Relaxed structures: Si0.09375Ge0.90625/ZnS0.75Se0.0625Te0.1875 on GaAs(110)

Each layer is strained to the substrate's lattice, and an alloy is one quasirandom cell.

Bulk ZnS0.75Se0.0625Te0.1875, strained in its (110) plane (12 S, 1 Se, 3 Te and 16 Zn atoms), relaxed in r2SCAN+rVV10:
32
Lattice="7.9917 0 0 0 11.302 0 0 0 7.6917" pbc="T T T"
Zn 3.907 0 0.971
S 2.023 4.303 0.992
S 5.966 4.296 0.998
Zn 0.028 5.603 0.966
Zn 3.97 5.637 0.979
S 2.028 9.858 0.981
Se 5.967 9.857 0.981
Zn 0.082 11.163 1.091
S 0.061 1.446 2.833
S 3.935 1.447 2.845
Zn 5.99 2.693 2.755
S 0.06 7.061 2.843
S 3.927 7.067 2.838
Zn 5.973 8.237 2.807
Zn 2.005 2.864 2.864
Zn 2.018 8.462 2.861
Zn 0.159 11.273 4.648
Zn 3.853 0.109 4.801
S 2.024 4.304 4.778
Te 5.976 4.304 4.787
Zn 0.156 5.753 4.81
Zn 3.849 5.783 4.789
S 2.033 9.859 4.784
Te 5.971 9.87 4.791
Zn 2.128 2.998 6.744
S 3.915 1.445 6.771
Te 0.042 1.454 6.757
S 0.074 7.058 6.776
S 3.941 7.064 6.771
Zn 6.01 8.263 6.812
Zn 2.009 8.486 6.751
Zn 5.82 2.813 6.885

A superlattice of the two layers (58 Ge, 24 S, 2 Se, 6 Si, 6 Te and 32 Zn atoms), relaxed in r2SCAN:
128
Lattice="7.9917 0 0 0 11.302 0 0 0 31.2743" pbc="T T T"
Ge 2.032 4.326 0.958
Ge 5.964 4.311 0.961
Ge 0.009 5.695 1.029
Ge 1.963 9.942 0.968
Ge 6.032 9.924 0.996
Ge 3.99 0.026 1.05
Ge 3.993 5.756 1.106
Si 0.007 11.299 1.204
Ge 4.006 1.591 2.952
Si 7.989 1.552 2.99
Ge 1.966 2.96 2.993
Ge 6.033 2.983 3.013
Ge 7.984 7.231 2.966
Ge 4.002 7.26 3.025
Ge 1.998 8.639 3.022
Ge 5.993 8.667 3.072
Ge 0.005 0.2 4.984
Ge 3.987 0.165 4.961
Ge 1.985 4.345 5.021
Ge 6.006 4.374 5.016
Ge 0.006 5.791 4.96
Ge 3.99 5.77 4.977
Ge 1.984 10.059 5.002
Ge 6.003 10.079 5.042
Ge 0.001 7.221 6.949
Ge 0.031 1.579 7.012
Ge 3.962 1.597 6.957
Si 1.991 2.979 7
Ge 5.998 2.97 7.006
Ge 3.992 7.225 6.96
Ge 1.989 8.646 6.995
Ge 6 8.64 7.002
Ge 3.99 0.158 8.939
Ge 0.002 5.799 8.938
Ge 3.989 5.796 8.946
Si 0.004 0.181 8.972
Ge 1.994 4.371 8.958
Ge 5.993 4.392 8.985
Ge 1.964 10.077 8.986
Ge 6.025 10.084 8.973
Si 0.001 1.546 10.894
Ge 3.992 1.564 10.932
Ge 0 7.215 10.929
Ge 3.989 7.227 10.92
Ge 5.995 8.641 10.949
Ge 1.965 2.943 10.961
Ge 6.024 2.945 10.963
Ge 1.99 8.635 10.967
Ge 0.006 0.205 12.879
Ge 3.982 0.183 12.941
Ge 5.998 4.404 12.942
Ge 0.012 5.809 12.921
Ge 3.981 5.801 12.897
Ge 5.995 10.085 12.926
Ge 1.991 4.368 12.974
Ge 1.988 10.065 12.961
Ge 5.993 8.499 14.783
Si 1.995 2.912 14.898
Ge 5.99 2.866 14.852
Ge 1.993 8.506 14.87
Ge 0.047 1.501 14.95
Ge 3.943 1.5 15.001
Ge 4 7.085 14.97
Ge 7.982 7.089 14.992
S 1.992 4.107 16.82
Zn 3.994 5.528 16.809
Zn 7.984 5.538 16.834
Zn 0.087 11.248 16.776
Zn 3.904 11.254 16.843
S 5.99 4.101 16.865
S 1.996 9.781 16.882
Se 5.992 9.796 16.866
Zn 5.983 2.495 18.63
Zn 5.981 8.064 18.639
S 0.061 1.297 18.715
S 3.92 6.907 18.733
Zn 2.009 8.308 18.735
S 3.922 1.296 18.801
Zn 1.996 2.685 18.759
S 0.07 6.907 18.775
Zn 0.157 11.116 20.518
S 2.025 4.164 20.639
Te 5.972 4.162 20.626
Te 5.967 9.716 20.623
Zn 0.152 5.599 20.717
Zn 3.849 5.649 20.689
S 2.032 9.71 20.655
Zn 3.85 11.251 20.716
Te 0.04 1.305 22.627
Zn 2.127 2.847 22.598
Zn 2.008 8.344 22.616
S 3.92 1.303 22.659
Zn 5.823 2.671 22.727
S 0.072 6.922 22.661
S 3.945 6.929 22.658
Zn 6.013 8.134 22.668
S 2.023 4.16 24.528
S 5.973 4.152 24.53
Zn 0.029 5.464 24.528
Zn 3.974 5.486 24.542
S 2.031 9.718 24.526
Se 5.973 9.714 24.538
Zn 3.913 11.154 24.534
Zn 0.086 11.025 24.661
Zn 6.008 2.548 26.281
S 0.074 1.298 26.422
S 3.95 1.306 26.395
Zn 2.02 2.715 26.388
S 0.063 6.912 26.404
S 3.933 6.913 26.409
Zn 5.977 8.087 26.365
Zn 2.021 8.303 26.386
Zn 0.164 11.093 28.222
Te 5.982 4.147 28.314
S 2.028 4.153 28.286
S 2.038 9.709 28.279
Te 5.973 9.714 28.348
Zn 3.857 11.231 28.318
Zn 0.157 5.586 28.359
Zn 3.856 5.628 28.367
S 3.924 1.296 30.282
Te 0.033 1.357 30.322
Zn 2.167 2.933 30.309
S 0.058 6.974 30.296
S 3.954 6.997 30.339
Zn 1.992 8.469 30.342
Zn 5.784 2.726 30.467
Zn 6.019 8.278 30.511
